Relaxed structures from a DFT study of a vacancy of Sr in SrTiO3 (I4/mcm)

They can include metastable forms, forms that only their symmetry keeps from distorting, and reference structures, such as a clean host or a free molecule. Many lattices were held, and may come from another functional. Learned potentials proposed many of the starting structures, and made any amorphous part.

A supercell with the defect (78 O, 25 Sr and 26 Ti atoms, charge -2), relaxed in r2SCAN:
129
Lattice="11.0356 -5.5178 0 8.2767 8.2767 3.913 -2.7588 2.759 11.7386" pbc="T T T"
O 8.386 -2.764 1.928
Sr 2.75 0.02 1.949
O 5.403 -0.013 1.923
Sr 8.269 0.025 1.949
O 10.88 -0.008 1.93
O 2.843 2.679 1.933
Sr 11.06 -2.713 1.952
Sr 5.495 2.804 1.95
O 6.944 -1.334 3.804
O 1.321 1.42 3.817
O 6.834 1.43 3.789
O 6.953 4.183 3.829
O 12.466 4.201 3.817
O 6.853 6.938 3.828
Ti 8.284 -2.722 3.91
O 12.416 -1.376 3.894
Ti 5.499 0.03 3.905
Ti 11.081 0.034 3.889
O 9.587 1.311 3.946
O 12.319 1.474 3.884
Ti 13.802 2.74 3.895
Ti 2.754 2.836 3.879
Ti 8.273 2.774 3.915
Ti 5.476 5.541 3.882
Ti 11.047 5.523 3.92
O 9.592 -4.203 3.962
O 4.191 -1.443 3.955
O 9.697 -1.438 3.957
O 4.078 1.31 3.958
O 15.166 1.376 4.018
O 4.219 4.051 4.006
O 9.712 4.075 3.963
O 15.216 4.098 3.968
O 9.603 6.842 3.96
O 8.17 -2.756 5.841
O 5.628 -0.001 5.836
O 11.106 0.001 5.844
Sr 13.788 0.026 5.838
O 2.661 2.732 5.844
O 8.172 2.734 5.839
O 13.688 2.775 5.843
O 5.624 5.512 5.844
O 11.14 5.52 5.837
O 8.17 8.281 5.843
Sr 11.038 -2.732 5.859
Sr 2.754 0.017 5.864
Sr 8.293 0.016 5.858
Sr 5.52 2.772 5.867
Sr 11.035 2.772 5.871
Sr 16.55 2.782 5.86
Sr 8.263 5.537 5.852
Sr 13.796 5.523 5.855
O 9.591 -1.33 7.735
O 4.193 1.431 7.733
O 9.71 1.435 7.742
O 15.226 1.431 7.72
O 4.071 4.194 7.709
O 9.588 4.193 7.712
O 15.112 4.191 7.727
O 9.703 6.946 7.72
Ti 8.268 -2.759 7.824
Ti 5.507 -0.002 7.824
Ti 11.033 0.016 7.831
Ti 2.763 2.78 7.806
Ti 8.272 2.769 7.842
Ti 13.795 2.782 7.831
Ti 5.521 5.54 7.807
Ti 11.027 5.534 7.845
Ti 8.283 8.31 7.828
O 6.832 -1.447 7.876
O 1.428 1.324 7.88
O 6.953 1.31 7.87
O 12.472 1.311 7.857
O 1.315 4.073 7.855
O 6.828 4.068 7.864
O 12.342 4.07 7.874
O 6.951 6.831 7.873
O 8.362 2.761 9.747
O 13.89 2.754 9.748
O 5.407 5.503 9.749
O 10.931 5.523 9.744
O 8.37 -2.777 9.753
Sr 2.759 0.018 9.779
O 5.408 -0.011 9.752
Sr 8.276 0.014 9.781
O 10.944 -0.012 9.75
Sr -0.006 2.79 9.784
O 2.864 2.77 9.751
Sr 5.53 2.775 9.79
Sr 11.034 2.775 9.816
Sr 2.756 5.538 9.776
Sr 8.277 5.529 9.789
Sr 13.793 5.535 9.773
Sr 5.501 8.291 9.786
O 8.378 8.276 9.753
O 6.937 -1.341 11.63
O 1.325 1.429 11.618
O 6.845 1.421 11.632
O 12.408 1.384 11.595
O 1.421 4.18 11.639
O 6.93 4.173 11.641
O 12.491 4.219 11.601
O 6.849 6.94 11.621
O 12.359 6.952 11.619
O 6.945 9.704 11.633
Ti 8.277 -2.742 11.739
Ti 5.519 0.024 11.737
O 9.57 1.296 11.714
Ti 2.745 2.791 11.73
O 9.655 4.139 11.713
Ti 5.517 5.537 11.735
Ti 8.286 8.285 11.744
O 9.699 -1.434 11.772
Ti 11.031 0.069 11.773
O 4.087 1.332 11.781
Ti 8.319 2.782 11.781
Ti 13.746 2.774 11.778
O 4.177 4.091 11.794
O 15.226 4.078 11.767
Ti 11.034 5.487 11.787
O 4.093 6.846 11.771
O 9.605 6.854 11.775
O 13.787 2.758 13.673
O 5.624 5.529 13.664
Sr 8.296 5.518 13.695
Sr 13.775 5.512 13.702
O 11.129 5.609 13.669
Sr 5.504 8.289 13.696
O 8.159 8.261 13.663
